Relaxed surfaces of GaInAs2 (R3m)

Miller indices refer to the conventional cell with roughly a = 4.2 Å, c = 20.3 Å. A slab's termination, or an adsorbate's site, needn't be the most stable one. Unless it was free, the lattice is the bulk crystal's, which may come from another functional.

A (11-20) slab (14 As, 7 Ga and 7 In atoms), relaxed in r2SCAN+rVV10:
28
Lattice="7.1823 0 0 2.3941 6.7959 0 0 0 26.7801" pbc="T T F"
As 7.295 2.436 6.751
As 4.829 6.127 7.113
In 5.083 3.559 7.52
Ga 0.244 0.22 7.728
In 8.3 3.34 9.044
As 3.529 2.389 9.21
As 8.283 5.98 9.328
Ga 5.892 6.74 9.256
As 7.148 2.419 11.242
In 4.726 3.375 11.315
As 4.726 6.01 11.344
Ga 9.518 6.764 11.366
As 3.53 2.398 13.39
In 8.302 3.359 13.39
As 8.303 6.001 13.39
Ga 5.916 6.756 13.39
As 4.726 6.01 15.436
Ga 9.518 6.764 15.414
As 7.148 2.419 15.538
In 4.726 3.375 15.465
As 8.283 5.98 17.452
Ga 5.892 6.74 17.525
As 3.529 2.389 17.571
In 8.3 3.34 17.736
Ga 0.244 0.22 19.052
In 5.083 3.559 19.26
As 4.829 6.127 19.667
As 7.295 2.436 20.029

A (01-18) slab (14 As, 7 Ga and 7 In atoms), relaxed in r2SCAN+rVV10 with the first 12 atoms held:
28
Lattice="4.1467 0 0 0 11.7428 0 0 0 26.9771" pbc="T T F"
As 0 7.297 11.327
Ga 2.073 2.958 11.417
In 2.073 8.835 11.426
As 0 1.544 11.494
As 2.073 4.368 13.405
Ga 0 0.029 13.495
In 0 5.907 13.504
As 2.073 10.358 13.572
As 0 1.44 15.483
In 2.073 2.978 15.582
Ga 2.073 8.843 15.574
As 0 7.43 15.65
As 0 1.359 6.823
As 0 7.122 7.227
In 2.073 2.675 7.594
Ga 2.073 8.304 7.848
In 0 0.14 9.189
As 2.073 10.288 9.226
Ga 0 5.861 9.343
As 2.073 4.479 9.47
As 2.073 4.62 17.629
As 2.073 10.229 17.619
In 0 0.073 17.731
Ga 0 6.002 17.715
Ga 2.073 2.748 19.166
In 2.073 8.304 19.346
As 0 1.634 19.879
As 0 6.924 20.006

A (01-15) slab (12 As, 6 Ga and 6 In atoms), relaxed in r2SCAN+rVV10 with the first 10 atoms held:
24
Lattice="4.1467 0 0 2.0734 9.0558 0 0 0 29.5544" pbc="T T F"
As 2.073 7.261 11.605
In 4.147 2.912 12.56
As 2.073 1.392 12.817
Ga 2.073 6.245 13.901
As 4.147 4.887 14.299
In 2.073 0.539 15.255
As 2.073 8.075 15.512
Ga 4.147 3.872 16.596
As 2.073 2.514 16.994
In 2.073 7.221 17.95
As 2.073 5.983 7.042
In 4.147 7.418 7.518
As 2.073 0.544 8.952
Ga 4.147 1.77 9.099
In 2.073 5.436 9.666
As 4.147 3.912 10.094
Ga 4.147 8.578 11.308
As 4.147 5.648 18.263
Ga 2.073 1.664 19.385
As 4.147 0.265 19.531
In 4.147 4.701 20.777
As 2.073 3.108 21.304
Ga 2.073 7.767 21.418
As 4.147 6.862 22.35

A (10-14) slab (20 As, 10 Ga and 10 In atoms), relaxed in r2SCAN+rVV10 with the first 20 atoms held:
40
Lattice="8.2934 0 0 0 8.3133 0 0 0 29.0244" pbc="T T F"
As 0 6.318 11.525
As 4.147 6.318 11.525
As 0 1.994 11.643
As 4.147 1.994 11.643
Ga 0 0.001 13.047
Ga 4.147 0.001 13.047
In 0 4.167 13.041
In 4.147 4.167 13.041
As 2.073 0.073 14.461
As 6.22 0.073 14.461
As 2.073 4.062 14.579
As 6.22 4.062 14.579
Ga 2.073 2.07 15.983
Ga 6.22 2.07 15.983
In 2.073 6.235 15.977
In 6.22 6.235 15.977
As 0 2.142 17.397
As 4.147 2.142 17.397
As 0 6.131 17.515
As 4.147 6.131 17.515
In 0 8.128 8.204
Ga 4.147 4.296 8.506
As 2.46 8.166 8.477
As 5.833 8.167 8.477
As 1.853 4.284 8.593
As 6.44 4.285 8.593
In 2.082 2.009 10.058
In 6.211 2.009 10.058
Ga 2.088 6.293 10.121
Ga 6.205 6.293 10.121
Ga 4.151 4.116 18.88
Ga 8.289 4.116 18.879
In 4.16 8.309 19.001
In 8.279 8.309 19
As 2.073 3.875 20.336
As 6.22 4.523 20.297
Ga 2.073 6.176 20.556
As 2.072 0.153 20.706
As 6.219 7.953 20.708
In 6.22 2.107 20.843
